Relaxed structures: Fm-3m Ca(111) on Fd-3m YNi2(111)

7 cells of Ca(111) on 4 of YNi2(111), with [12-3] along [10-1]; the film is strained by −3.4% and −3.4% in the plane and +0.6% along its normal. The learned potential PET-MAD placed the film on the substrate, for up to three pairs of terminations. DFT then relaxed up to 6 Å on each side of the interface, with the rest of the substrate held and the rest of the film rigid, and the same atoms of each slab alone.

The interface (Ca28Ni48Y24), relaxed in r2SCAN+rVV10:
100
Lattice="10.0423 0 0 -5.0211 8.6969 0 0 0 38.4" pbc="T T F"
Y 0.013 2.9 7.331
Y 5.034 2.9 7.331
Y -2.498 7.248 7.331
Y 2.523 7.248 7.331
Ni 1.253 0.721 8.847
Ni 3.764 0.725 8.847
Ni 6.274 0.721 8.847
Ni 8.786 0.725 8.847
Ni 2.513 2.896 8.848
Ni 7.534 2.896 8.848
Ni -1.257 5.069 8.847
Ni 1.254 5.073 8.847
Ni 3.764 5.069 8.847
Ni 6.275 5.073 8.847
Ni 0.002 7.244 8.848
Ni 5.023 7.244 8.848
Y 0.001 2.898 10.374
Y 5.023 2.898 10.374
Y -2.509 7.246 10.374
Y 2.512 7.246 10.374
Ni 2.511 1.449 10.87
Ni 7.532 1.449 10.87
Ni 0 5.798 10.87
Ni 5.021 5.798 10.87
Y 2.51 4.346 11.38
Y 7.531 4.346 11.38
Y -0.001 8.695 11.38
Y 5.021 8.695 11.38
Ni 2.511 0 12.906
Ni 7.532 0 12.906
Ni -1.255 2.174 12.906
Ni 1.255 2.174 12.906
Ni 3.766 2.174 12.906
Ni 6.276 2.174 12.906
Ni 0 4.348 12.906
Ni 5.021 4.348 12.906
Ni -3.766 6.523 12.906
Ni -1.255 6.523 12.906
Ni 1.255 6.523 12.906
Ni 3.766 6.523 12.906
Y 0.006 0 14.449
Y 5.014 0.001 14.449
Y 2.509 4.349 14.449
Y -2.511 4.352 14.451
Ni 0.006 2.901 14.94
Ni 5.021 2.899 14.943
Ni -2.509 7.247 14.902
Ni 2.515 7.244 14.941
Y 7.53 1.449 15.456
Y 2.509 1.495 15.517
Y 0.033 5.783 15.504
Y 4.982 5.777 15.51
Ni -2.51 5.788 16.901
Ni -3.769 7.978 16.894
Ni -1.24 7.971 16.903
Ni 0.01 1.489 16.99
Ni 5.014 1.48 16.998
Ni -1.225 3.612 16.985
Ni 1.22 3.617 17.023
Ni 3.792 3.603 17.018
Ni 6.239 3.609 16.995
Ni 2.511 5.832 17.018
Ni 1.292 7.949 16.987
Ni 3.744 7.946 16.992
Y 7.555 1.45 18.547
Y 2.523 0.922 18.647
Y -0.414 6.021 18.632
Y 5.473 6.055 18.639
Ni 2.516 4.349 18.824
Ni 5.166 0.047 18.931
Ni 9.939 0.081 18.933
Ni 7.524 4.202 18.937
Ca 4.743 3.031 19.986
Ca 2.543 6.922 20.008
Ca 0.305 3.08 20.059
Ca -2.631 5.059 21.623
Ca -0.55 8.215 21.604
Ca -4.342 8.428 21.616
Ca 7.528 1.457 21.944
Ca 3.302 2.299 24.047
Ca 0.32 4.848 24.149
Ca 3.988 6.145 24.262
Ca -0.301 1.2 24.906
Ca 6.773 3.585 24.933
Ca -2.485 7.326 24.852
Ca 1.139 8.526 24.933
Ca 1.832 0.729 27.957
Ca 5.419 1.972 27.957
Ca -1.037 3.214 27.957
Ca 2.549 4.456 27.957
Ca 6.136 5.699 27.957
Ca -0.32 6.941 27.957
Ca 3.267 8.184 27.957
Ca 3.981 0.321 31.132
Ca 7.568 1.564 31.132
Ca 1.112 2.806 31.132
Ca 4.699 4.049 31.132
Ca -1.757 5.291 31.132
Ca 1.829 6.533 31.132
Ca 5.416 7.776 31.132

The strained slab of Fm-3m Ca(111) alone (Ca28), relaxed in r2SCAN+rVV10:
28
Lattice="10.0423 0 0 -5.0211 8.6969 0 0 0 23.04" pbc="T T F"
Ca 3.975 0.297 6.745
Ca 7.559 1.541 6.745
Ca 1.82 6.511 6.745
Ca 5.406 7.755 6.748
Ca 1.103 2.783 6.752
Ca 4.69 4.028 6.753
Ca -1.766 5.269 6.751
Ca -0.342 1.128 9.907
Ca 3.247 2.366 9.906
Ca 6.834 3.609 9.908
Ca 0.379 4.854 9.906
Ca 3.965 6.094 9.906
Ca -2.494 7.339 9.903
Ca 1.094 8.578 9.903
Ca 1.811 0.712 13.12
Ca 5.397 1.954 13.12
Ca -1.058 3.196 13.12
Ca 2.528 4.439 13.12
Ca 6.115 5.681 13.12
Ca -0.341 6.924 13.12
Ca 3.245 8.166 13.12
Ca 3.96 0.304 16.295
Ca 7.547 1.546 16.295
Ca 1.091 2.789 16.295
Ca 4.677 4.031 16.295
Ca -1.778 5.274 16.295
Ca 1.808 6.516 16.295
Ca 5.395 7.758 16.295

The interface (Ca28Ni48Y24), relaxed in r2SCAN+rVV10:
100
Lattice="10.0423 0 0 -5.0211 8.6969 0 0 0 35.84" pbc="T T F"
Ni 1.246 0.717 6.511
Ni 3.77 0.719 6.509
Ni 6.267 0.717 6.511
Ni 8.791 0.719 6.509
Ni 2.508 2.905 6.51
Ni 7.529 2.905 6.51
Ni -1.264 5.066 6.511
Ni 1.26 5.067 6.509
Ni 3.757 5.066 6.511
Ni 6.281 5.067 6.509
Ni -0.003 7.254 6.51
Ni 5.019 7.254 6.51
Y -0.001 2.897 7.572
Y 5.021 2.897 7.572
Y -2.511 7.245 7.572
Y 2.51 7.245 7.572
Ni 2.51 1.448 8.451
Ni 7.531 1.448 8.451
Ni -0.001 5.796 8.451
Ni 5.02 5.796 8.451
Y 2.51 4.346 8.897
Y 7.531 4.346 8.897
Y -0.001 8.695 8.897
Y 5.02 8.695 8.897
Ni -1.246 2.18 10.431
Ni 1.243 2.181 10.432
Ni 3.775 2.18 10.431
Ni 6.264 2.181 10.432
Ni -0.001 4.334 10.432
Ni 5.021 4.334 10.432
Ni -3.757 6.529 10.431
Ni -1.268 6.529 10.432
Ni 1.265 6.529 10.431
Ni 3.753 6.529 10.432
Ni -2.511 8.683 10.432
Ni 2.51 8.683 10.432
Y 5.023 -0.001 11.973
Y 2.516 4.349 11.964
Y 7.529 4.351 11.965
Y -5.017 8.694 11.965
Ni 0 2.9 12.461
Ni 5.021 2.897 12.469
Ni -2.509 7.249 12.469
Ni 2.51 7.248 12.468
Y 2.513 1.449 12.938
Y 7.531 1.451 12.929
Y 0.001 5.799 12.931
Y 5.021 5.799 12.96
Ni 0.005 1.47 14.528
Ni 5.025 1.454 14.544
Ni -1.238 3.616 14.531
Ni 1.241 3.615 14.528
Ni 3.776 3.623 14.533
Ni 6.275 3.62 14.526
Ni -2.509 5.807 14.525
Ni 2.514 5.805 14.525
Ni -3.758 7.971 14.534
Ni -1.258 7.972 14.544
Ni 1.26 7.971 14.545
Ni 3.762 7.966 14.522
Y 2.479 1.483 15.977
Y 7.589 1.46 15.961
Y 0.004 5.75 15.963
Y 5.036 5.793 16.032
Ni -2.503 4.348 16.54
Ni 2.515 4.352 16.542
Ni -5.019 8.695 16.538
Ni 5.027 -0.001 16.611
Y 5.046 2.833 17.046
Y -2.449 7.282 17.048
Y 2.469 7.267 17.043
Y 0 2.903 17.174
Ca 3.161 4.607 19.417
Ca 7.016 4.75 19.436
Ca 4.966 8.03 19.415
Ca 3.202 0.993 19.661
Ca 6.859 1.113 19.656
Ca 0.092 6.568 19.653
Ca 0.047 2.887 20.486
Ca 5.755 3.655 22.747
Ca 2.862 6.239 22.733
Ca -3.504 7.469 22.742
Ca 0.03 8.681 23.027
Ca 8.63 1.171 23.144
Ca -0.744 4.996 23.14
Ca 2.247 2.5 23.153
Ca 0.739 0.808 26.203
Ca 4.326 2.05 26.203
Ca 7.912 3.292 26.203
Ca 1.456 4.535 26.203
Ca 5.043 5.777 26.203
Ca -1.413 7.02 26.203
Ca 2.174 8.262 26.203
Ca 2.888 0.4 29.378
Ca 6.475 1.642 29.378
Ca 0.019 2.885 29.378
Ca 3.606 4.127 29.378
Ca -2.85 5.369 29.378
Ca 0.736 6.612 29.378
Ca 4.323 7.854 29.378

The interface (Ca28Ni48Y24), relaxed in r2SCAN+rVV10:
100
Lattice="10.0423 0 0 -5.0211 8.6969 0 0 0 38.4" pbc="T T F"
Ni 0.004 0.003 7.249
Ni 5.025 0.003 7.249
Ni -2.506 4.351 7.249
Ni 2.515 4.351 7.249
Y 0.005 2.894 7.333
Y 5.026 2.894 7.333
Y -2.506 7.242 7.333
Y 2.515 7.242 7.333
Ni 1.272 0.734 9.077
Ni 3.747 0.733 9.076
Ni 6.293 0.734 9.077
Ni 8.768 0.733 9.076
Ni 2.511 2.877 9.076
Ni 7.532 2.877 9.076
Ni -1.238 5.082 9.077
Ni 1.237 5.082 9.076
Ni 3.783 5.082 9.077
Ni 6.258 5.082 9.076
Ni 0.001 7.226 9.076
Ni 5.022 7.226 9.076
Y 0 2.897 10.53
Y 5.021 2.897 10.53
Y -2.511 7.245 10.53
Y 2.511 7.245 10.53
Ni 2.51 1.449 11.108
Ni 7.532 1.449 11.108
Ni 0 5.797 11.108
Ni 5.021 5.797 11.108
Y 2.51 4.345 11.573
Y 7.531 4.345 11.573
Y 0 8.694 11.573
Y 5.021 8.694 11.573
Ni 2.511 0 13.122
Ni 7.532 0 13.122
Ni -1.255 2.174 13.122
Ni 1.255 2.174 13.122
Ni 3.766 2.174 13.122
Ni 6.276 2.174 13.122
Ni 0 4.348 13.122
Ni 5.021 4.348 13.122
Ni -3.766 6.523 13.122
Ni -1.255 6.523 13.122
Ni 1.255 6.523 13.122
Ni 3.766 6.523 13.122
Y 7.531 4.343 14.573
Y 0.013 0.006 14.662
Y 5.014 0.016 14.664
Y 2.518 4.335 14.663
Ni 0.052 2.868 15.134
Ni 4.978 2.874 15.139
Ni -2.506 7.304 15.136
Ni 2.519 7.245 15.214
Y 7.536 1.369 15.729
Y 2.51 1.453 15.698
Y 0.067 5.842 15.687
Y 4.962 5.837 15.717
Ni -1.243 3.629 16.958
Ni 6.268 3.633 16.978
Ni -2.491 5.81 16.971
Ni -0.016 1.462 17.243
Ni 5.049 1.467 17.236
Ni 1.245 3.642 17.229
Ni 3.789 3.651 17.241
Ni -3.762 7.96 17.237
Ni -1.247 7.961 17.235
Ni 1.257 7.968 17.229
Ni 2.507 5.797 17.254
Ni 3.776 7.968 17.253
Y 2.529 1.474 18.735
Y 7.545 2.232 18.749
Y -0.553 5.425 18.711
Y 5.688 5.5 18.742
Ca 0.51 8.486 19.982
Ca 2.51 4.932 20.086
Ca 4.576 8.426 20.055
Ca -0.706 3.12 21.704
Ca 5.572 3.451 21.681
Ca -2.239 6.525 21.685
Ca 2.531 1.447 22.235
Ca 6.729 0.634 23.915
Ca 4.741 6.801 23.928
Ca 1.056 5.467 24.139
Ca 7.516 4.307 24.947
Ca 0.272 1.742 25.063
Ca 3.925 3.143 25.074
Ca -1.733 8.012 25.079
Ca 4.634 0.977 28.072
Ca 8.22 2.219 28.072
Ca 1.764 3.462 28.072
Ca 5.351 4.704 28.072
Ca -1.105 5.946 28.072
Ca 2.482 7.189 28.072
Ca -3.974 8.431 28.072
Ca 8.931 0.149 31.248
Ca 2.475 1.392 31.248
Ca 6.061 2.634 31.248
Ca -0.394 3.876 31.248
Ca 3.192 5.119 31.248
Ca -3.263 6.361 31.248
Ca 0.323 7.604 31.248
